Relaxed surfaces of Si5C2N4 (Cm)

Miller indices refer to the conventional cell with roughly a = 5.2 Å, b = 9.1 Å, c = 5.2 Å, beta = 108.5°. A slab's termination, or an adsorbate's site, needn't be the most stable one. Unless it was free, the lattice is the bulk crystal's, which may come from another functional.

A (001) slab (6 C, 12 N and 15 Si atoms), relaxed in r2SCAN with the first 11 atoms held:
33
Lattice="5.2019 0 0 -2.6009 4.5179 0 0 0 26.5466" pbc="T T F"
Si 0.815 1.497 11.757
Si 3.416 3.021 11.757
N 0.186 0 12.385
N 2.425 1.74 12.389
N -0.176 2.778 12.389
Si 0.035 0 14.133
Si 2.56 1.479 14.122
Si -0.041 3.039 14.122
N 1.746 0 14.56
C 4.313 1.498 14.789
C 1.712 3.02 14.789
Si 2.56 1.388 6.83
Si -0.041 3.13 6.83
N 4.183 1.764 7.411
N 1.582 2.754 7.411
N 1.848 0 7.592
Si 4.344 1.486 9.174
Si 1.743 3.032 9.174
Si 1.802 0 9.31
N 3.542 0 9.62
C 0.879 1.515 9.887
C -1.722 3.003 9.887
Si 4.28 1.494 16.664
Si 1.679 3.024 16.664
N 3.709 0 17.255
N 0.666 1.764 17.314
N 3.267 2.754 17.314
Si 3.543 0 19.029
Si 0.855 1.463 19.087
Si -1.746 3.055 19.087
N 0.034 0 19.497
C 2.623 1.485 19.503
C 0.022 3.033 19.503

A (010) slab (6 C, 12 N and 15 Si atoms), relaxed in r2SCAN:
33
Lattice="5.2019 0 0 -1.7357 4.8973 0 0 0 26.2353" pbc="T T F"
N 2.18 3.41 6.547
C 0.855 0.672 7.095
Si 1.044 2.444 7.248
Si 2.715 4.796 7.255
Si 1.778 0.011 8.524
N 3.487 0.461 8.596
N 0.173 3.15 8.568
Si 4.289 0.023 10.09
C 0.854 0.657 10.091
Si 0.787 2.523 10.098
N 2.398 3.177 10.329
N -0.199 3.164 11.373
Si 1.683 0.003 11.633
C 3.435 0.677 11.624
Si 3.391 2.541 11.62
Si 4.365 0.025 13.118
N 0.875 0.436 13.118
N 2.764 3.172 13.118
Si 1.683 0.003 14.603
C 3.435 0.677 14.611
Si 3.391 2.541 14.616
N -0.199 3.164 14.862
N 2.398 3.177 15.906
Si 4.289 0.023 16.145
C 0.854 0.657 16.144
Si 0.787 2.523 16.137
N 3.487 0.461 17.639
Si 1.778 0.011 17.712
N 0.173 3.15 17.667
Si 1.044 2.444 18.987
Si 2.715 4.796 18.981
C 0.855 0.672 19.141
N 2.18 3.41 19.688

A (101) slab (14 C, 28 N and 35 Si atoms), relaxed in r2SCAN with the first 33 atoms held:
77
Lattice="8.492 0 0 0 9.0358 0 0 0 23.0433" pbc="T T F"
N 1.662 0 9.86
Si 0.745 1.479 9.971
Si 5.049 1.497 10.034
N 6.224 2.778 9.978
C 1.823 3.02 10.028
Si 0.689 4.518 10.024
C 1.823 6.016 10.028
N 6.224 6.258 9.978
Si 5.049 7.539 10.034
Si 0.745 7.556 9.971
N 5.925 0 10.183
N 8.029 4.518 11.36
Si 7.056 0 11.524
C 8.19 1.498 11.528
N 4.099 1.74 11.478
Si 2.924 3.021 11.533
Si 7.112 3.039 11.471
Si 2.924 6.015 11.533
Si 7.112 5.997 11.471
N 4.099 7.296 11.478
C 8.19 7.538 11.528
N 3.8 4.518 11.683
N 5.904 0 12.86
Si 0.799 1.497 13.033
Si 4.987 1.479 12.971
N 1.974 2.778 12.978
C 6.065 3.02 13.028
Si 4.931 4.518 13.024
C 6.065 6.016 13.028
N 1.974 6.258 12.978
Si 0.799 7.539 13.033
Si 4.987 7.556 12.971
N 1.675 0 13.183
N 5.588 0 6.497
N 1.943 2.776 6.959
N 1.943 6.26 6.959
N 1.627 0 7.1
C 6.054 2.981 7.053
C 6.054 6.055 7.053
Si 5.184 1.444 7.165
Si 0.942 1.556 7.244
Si 0.942 7.48 7.244
Si 5.184 7.592 7.165
Si 5.197 4.518 7.299
N 3.738 4.518 8.173
Si 2.826 3.04 8.364
Si 2.826 5.996 8.364
Si 2.839 0 8.532
C 3.932 1.498 8.53
N 8.278 1.671 8.485
Si 7.158 3.025 8.491
Si 7.158 6.011 8.491
N 8.278 7.365 8.485
C 3.932 7.538 8.53
N 8.045 4.518 8.674
N 8.27 1.697 14.427
N 3.786 4.518 14.378
N 8.27 7.339 14.427
Si 2.834 0 14.507
C 3.932 1.488 14.529
Si 2.878 3.032 14.521
Si 2.878 6.003 14.521
C 3.932 7.547 14.529
Si 7.055 2.969 14.653
Si 7.055 6.067 14.653
N 7.863 4.518 14.947
Si 0.844 1.55 15.73
Si 0.844 7.486 15.73
Si 0.864 4.518 15.75
N 1.568 0 15.902
Si 5.113 1.353 15.988
N 6.273 2.478 16.034
C 1.771 3.01 15.998
C 1.771 6.026 15.998
N 6.273 6.558 16.034
Si 5.113 7.683 15.988
N 4.969 0 16.887

A (13-3) slab (14 C, 28 N and 35 Si atoms), relaxed in r2SCAN with the first 33 atoms held:
77
Lattice="9.0114 0 0 -2.9883 8.5068 0 0 0 23.1274" pbc="T T F"
N -0.402 6.221 9.863
Si 0.135 1.665 10.034
N 5.863 1.903 10.037
Si -0.834 4.538 10.007
N 4.743 5.151 10.029
Si -1.786 7.305 10.008
Si 5.196 0.296 10.088
C 1.688 0.612 10.064
C 0.7 3.459 10.056
Si 3.194 5.954 10.098
N 3.512 7.656 10.262
N 8.096 1.256 11.364
N 4.229 0.186 11.53
Si 6.712 2.339 11.509
Si 5.645 5.206 11.535
N 2.361 5.444 11.539
Si 4.675 8.079 11.509
Si 2.68 0.988 11.599
Si 1.693 3.837 11.59
C 7.197 4.153 11.566
C 6.209 7 11.558
N 2.998 2.69 11.763
N 4.593 4.797 12.866
Si 5.131 0.24 13.037
N 1.847 0.478 13.04
Si 4.161 3.113 13.01
N 0.727 3.727 13.031
Si 3.209 5.88 13.011
C 5.695 2.034 13.059
Si -0.822 4.529 13.1
Si -1.809 7.378 13.091
C 3.695 7.694 13.067
N -0.504 6.232 13.265
N 3.32 7.573 6.573
N 0.757 3.378 7.032
N -0.265 6.591 7.006
C 5.72 2.014 7.087
C 4.691 4.903 7.093
Si 5.416 0.277 7.221
N 1.47 0.591 7.166
Si 3.36 6.061 7.206
Si 0.309 1.853 7.292
Si -1.631 7.39 7.287
Si 4.409 3.175 7.362
N 3.052 2.688 8.275
Si 1.644 3.795 8.403
Si 0.612 6.616 8.448
Si 2.695 1.009 8.5
N 8.214 1.518 8.535
Si 5.715 5.25 8.546
C 2.167 5.582 8.532
N 6.31 6.909 8.525
Si 6.701 2.416 8.558
C 1.199 8.42 8.559
N 7.02 4.112 8.765
N 1.095 8.334 14.393
Si 1.664 3.807 14.518
N 7.329 3.98 14.511
N 6.198 7.231 14.502
Si 2.71 0.917 14.557
C 3.166 2.731 14.563
C 2.182 5.577 14.568
Si 0.655 6.654 14.578
Si 6.566 2.412 14.708
Si 4.622 7.976 14.72
N 7.855 1.22 14.968
Si 0.286 1.682 15.684
Si -0.725 4.529 15.789
Si -1.731 7.401 15.823
N 0.552 3.37 15.854
C 1.637 0.619 16.027
Si 4.199 3.244 16.047
Si 3.323 5.852 16.047
N 5.664 2.559 16.092
C -0.423 6.222 16.094
N 4.04 7.297 16.117
N 3.64 4.507 16.91

A (22-1) slab (10 C, 20 N and 25 Si atoms), relaxed in r2SCAN with the first 21 atoms held:
55
Lattice="5.2131 0 0 0.8634 9.9088 0 0 0 24.3999" pbc="T T F"
C 1.742 0.209 10.181
Si 1.728 2.049 10.491
N 5.335 2.641 10.804
Si 5.177 4.39 10.822
N 3.489 4.828 10.856
N 1.454 7.517 11.316
Si 1.747 9.227 11.591
C 5.202 9.892 11.659
N 2.711 2.474 11.863
Si 4.322 1.823 11.967
Si 2.635 4.182 12.257
C 0.876 4.823 12.409
Si 0.862 6.662 12.719
N 4.469 7.254 13.032
Si 4.311 9.003 13.05
N 2.623 9.441 13.084
N 4.937 2.221 13.544
Si 5.231 3.931 13.819
C 3.472 4.596 13.887
N 1.845 7.087 14.091
Si 3.456 6.436 14.195
N 4.124 8.208 6.901
N 0.436 3.516 7.025
C 1.724 0.741 7.241
Si 4.135 9.784 7.312
Si 1.509 2.451 7.65
Si 5.114 4.781 7.917
C 3.504 5.492 7.986
Si 3.465 7.312 8.171
Si 1.688 9.673 8.514
N 4.367 0.285 8.615
N 1.845 7.924 8.552
N 2.318 2.923 9.096
Si 2.614 4.66 9.311
C 0.86 5.294 9.453
N 4.428 7.779 9.647
Si 0.821 7.136 9.716
Si 4.361 9.475 10.012
Si 1.754 8.783 14.452
C 5.211 9.438 14.643
Si 4.335 1.349 14.917
N 0.923 4.15 15.327
N 2.769 1.994 15.352
Si 2.622 3.789 15.37
N 4.077 6.858 15.752
Si 1.584 1.075 16.069
Si 4.395 8.549 16.119
C 2.618 9.203 16.14
N 5.311 1.8 16.34
Si 5.175 3.551 16.663
C 3.541 4.248 16.883
Si 3.36 6.009 17.05
Si 1.594 8.18 17.384
N 5.26 8.627 17.531
N 2.312 6.836 17.987

A (11-1) slab (12 C, 24 N and 30 Si atoms), relaxed in r2SCAN with the first 26 atoms held:
66
Lattice="6.7189 0 0 -1.313 8.9152 0 0 0 25.2859" pbc="T T F"
C 1.608 0.049 10.703
N -0.221 2.505 10.74
C 4.311 4.506 10.703
N 2.482 6.963 10.74
Si 0.883 1.493 11.657
Si 5.666 3.702 11.702
Si 3.586 5.95 11.657
Si 1.65 8.159 11.702
C 2.297 2.692 11.977
C 5 7.149 11.977
N 4.158 0.397 12.22
N 0.142 4.855 12.22
Si 1.597 4.158 12.915
Si 4.3 8.615 12.915
Si 3.653 1.889 12.975
Si -0.362 6.346 12.975
N 0.103 0.941 13.116
N 5.036 2.934 13.132
N 2.806 5.398 13.116
N 1.02 7.392 13.132
Si 6.291 2.261 14.157
Si 2.275 6.719 14.157
C 0.939 3.49 14.546
C 3.642 7.948 14.546
N 3.125 1.489 14.583
N 5.828 5.947 14.583
N 3.448 3.449 7.051
C 0.569 5.011 7.505
Si 4.239 2.298 7.883
Si 2.408 4.517 7.87
Si 5.998 0.677 8.027
Si 0.418 6.746 8.049
C 1.546 8.098 8.134
C -0.424 4.264 8.163
N 3.463 5.871 8.31
N 0.794 1.437 8.371
Si 2.225 0.616 9.042
Si 4.929 5.239 9.028
Si 2.923 7.363 9.061
Si 0.428 2.955 9.174
N -0.709 6.568 9.307
N 4.283 8.494 9.289
N 3.491 1.786 9.365
N 1.85 3.867 9.402
Si -1.151 7.85 10.336
Si 3.041 3.175 10.362
Si 4.203 0.441 15.494
Si 0.199 4.903 15.496
Si 2.24 2.592 15.615
Si 4.988 7.162 15.564
C 5.634 1.667 15.75
C 1.612 6.087 15.815
N -0.628 8.313 16.233
N 3.44 3.723 16.311
Si 3.131 5.359 16.473
Si 5.023 3.087 16.811
Si 0.202 0.934 16.893
Si 0.823 7.504 16.917
N 2.105 8.71 16.894
N -0.54 4.349 16.952
N 4.373 6.33 16.976
N 1.662 1.847 17.08
Si 2.873 0.943 18.148
Si 5.765 5.741 18.111
C 4.78 1.738 18.185
N 5.772 0.974 18.305

A (111) slab (16 C, 32 N and 40 Si atoms), relaxed in r2SCAN with the first 38 atoms held:
88
Lattice="7.9499 0 0 -2.2974 10.1699 0 0 0 25.5772" pbc="T T F"
N 6.467 1.744 10.68
C 1.94 3.997 10.651
N 5.318 6.828 10.68
C 0.792 9.082 10.651
Si 4.808 2 11.137
Si 0.191 4.537 11.083
Si 3.66 7.085 11.137
Si -0.958 9.622 11.083
N 1.213 1.154 11.443
N 0.064 6.239 11.443
N 4.688 3.625 11.751
N 3.539 8.71 11.751
Si -0.342 1.701 12.015
Si -1.49 6.786 12.015
Si 3.107 4.275 12.08
Si 1.959 9.36 12.08
N 4.458 0.882 12.431
N 3.309 5.967 12.431
C -0.343 3.503 12.554
C -1.492 8.588 12.554
Si 5.847 3.963 13.023
Si 4.698 9.048 13.023
C 7.053 0.695 13.498
N 2.481 3.527 13.527
C 5.904 5.78 13.498
N 1.332 8.612 13.527
Si 5.303 1.235 13.93
Si 4.155 6.32 13.93
Si 0.822 3.783 13.984
Si -0.327 8.868 13.984
N 5.176 2.937 14.291
N 4.028 8.022 14.291
N 1.85 0.323 14.598
N 0.702 5.408 14.598
Si 0.27 0.974 14.927
Si 3.622 3.484 14.862
Si -0.879 6.059 14.927
Si 2.473 8.569 14.862
C 6.185 4.364 7.429
Si 4.748 5.481 7.562
C 5.959 3.068 7.823
N 1.205 4.992 7.779
C 4.734 7.199 7.834
N 0.172 10.15 7.794
N 3.669 4.402 8.305
Si -0.31 5.236 8.322
Si 4.235 2.832 8.382
N 2.828 9.485 8.391
Si 1.043 0.237 8.484
Si 3.199 7.916 8.459
N 0.689 1.856 8.873
N -0.471 6.906 8.869
Si 1.354 10.023 8.996
Si 2.243 5.027 9.054
Si 5.926 7.559 9.184
Si 7.104 2.559 9.265
N -1.888 9.269 9.587
C 3.659 1.706 9.672
N -0.688 4.2 9.708
C 2.458 6.783 9.718
Si 1.887 2.205 10.186
Si 0.703 7.272 10.16
N 0.48 2.66 15.282
N -0.641 7.749 15.292
C 4.794 0.192 15.394
C 3.631 5.292 15.419
Si 3.058 0.671 15.845
Si 1.871 5.687 15.886
N 7.573 0.22 16.34
C 1.942 7.501 16.345
C 3.083 2.473 16.356
N 6.402 5.295 16.355
Si 1.297 2.888 16.826
Si 0.237 8.119 16.818
Si 5.92 0.491 16.955
Si 4.753 5.485 16.957
N 0.107 9.829 17.122
N 1.107 4.653 17.219
Si 3.225 8.021 17.533
Si 0.812 0.23 17.609
N 5.832 2.013 17.61
Si 4.5 2.901 17.556
Si -0.357 5.483 17.55
N 4.632 7.104 17.683
N 3.321 9.492 18.13
N 4.397 4.418 18.15
C -0.438 7.135 18.218
Si 5.974 8.041 18.232

A (13-1) slab (20 C, 40 N and 50 Si atoms), relaxed in r2SCAN with the first 44 atoms held:
110
Lattice="9.0164 0 0 -3.0171 10.3923 0 0 0 26.1107" pbc="T T F"
N 5.99 0.739 11.781
N 1.76 3.039 11.773
N 7.34 3.05 11.791
N -0.027 5.935 11.781
N 1.324 8.246 11.791
N 4.76 8.235 11.773
C 0.005 0.531 11.881
C 3.018 0.526 11.868
C 3.004 5.727 11.881
C 6.018 5.722 11.868
N 4.531 3.174 12.155
N -1.485 8.37 12.155
Si 7.471 1.428 12.447
Si 1.454 6.624 12.447
Si 4.545 1.444 12.457
Si 1.513 1.459 12.501
Si 3.031 3.975 12.52
Si 6.046 3.969 12.505
Si -1.472 6.64 12.457
Si 4.512 6.655 12.501
Si 0.029 9.165 12.505
Si 6.031 9.171 12.52
N 1.475 1.61 14.238
N 2.826 3.921 14.248
N 6.262 3.91 14.23
N 4.475 6.807 14.238
N 0.245 9.106 14.23
N 5.825 9.117 14.248
C 4.507 1.402 14.338
C 7.52 1.397 14.324
C -1.51 6.598 14.338
C 1.503 6.594 14.324
N 0.017 4.046 14.611
N 3.016 9.242 14.611
Si 0.03 2.315 14.914
Si 2.956 2.299 14.903
Si 3.03 7.511 14.914
Si 5.956 7.496 14.903
Si 6.014 2.33 14.957
Si 1.531 4.84 14.962
Si 7.533 4.846 14.977
Si -0.002 7.527 14.957
Si 1.516 10.042 14.977
Si 4.531 10.037 14.962
N 0.175 4.464 6.857
N 2.826 9.872 6.852
C 6.066 4.284 7.032
C 5.873 9.149 6.992
N 2.662 0.411 7.06
N -1.524 6.68 7.174
N 4.495 1.9 7.254
Si -1.314 4.968 7.426
Si 4.601 5.334 7.447
Si 4.444 0.168 7.465
Si 1.656 4.3 7.53
Si 5.891 7.392 7.509
Si 4.299 9.77 7.544
Si 2.817 2.112 7.595
Si -1.567 9.762 7.707
Si 5.684 2.833 7.888
Si -0.54 7.751 7.97
N 6.301 2.202 9.321
N 4.507 5.091 9.281
N 0.328 7.3 9.32
N 5.869 7.387 9.333
N 2.782 2.124 9.359
C 1.6 4.779 9.419
C 7.563 4.877 9.408
C 1.425 10.104 9.378
C 4.458 10.055 9.423
N -1.615 10.217 9.411
N 0.021 2.292 9.696
N 3.042 7.498 9.676
Si 2.902 0.523 10
Si -0.014 0.56 10.007
Si 5.985 0.59 10.021
Si 0.074 5.692 10.029
Si 3.071 5.742 9.986
Si 5.994 5.754 9.962
Si 1.563 8.336 10.038
Si 4.565 8.291 10.048
Si 1.547 3.071 10.072
Si 7.583 3.146 10.067
N -0.05 7.634 16.635
N 5.973 2.424 16.664
N 1.708 4.818 16.714
N 7.324 4.778 16.676
N 1.268 9.984 16.727
C 2.994 2.283 16.82
C 2.98 7.487 16.761
N 4.76 9.94 16.755
C -0.015 2.277 16.867
C 6.034 7.428 16.872
Si 0.078 0.516 17.149
Si 2.965 0.528 17.116
N 4.453 4.885 17.074
Si 7.388 3.16 17.367
Si 6.004 5.639 17.405
Si 2.979 5.732 17.412
Si 4.501 8.32 17.44
Si 4.596 3.161 17.468
Si 1.336 8.32 17.471
N -1.493 10.087 17.471
Si 1.506 3.306 17.7
Si -1.322 8.153 17.69
C 6.196 3.809 18.846
N 6.229 5.022 19.049
N 2.979 6.113 19.172
N 4.293 8.175 19.18
C 3.638 7.131 19.295
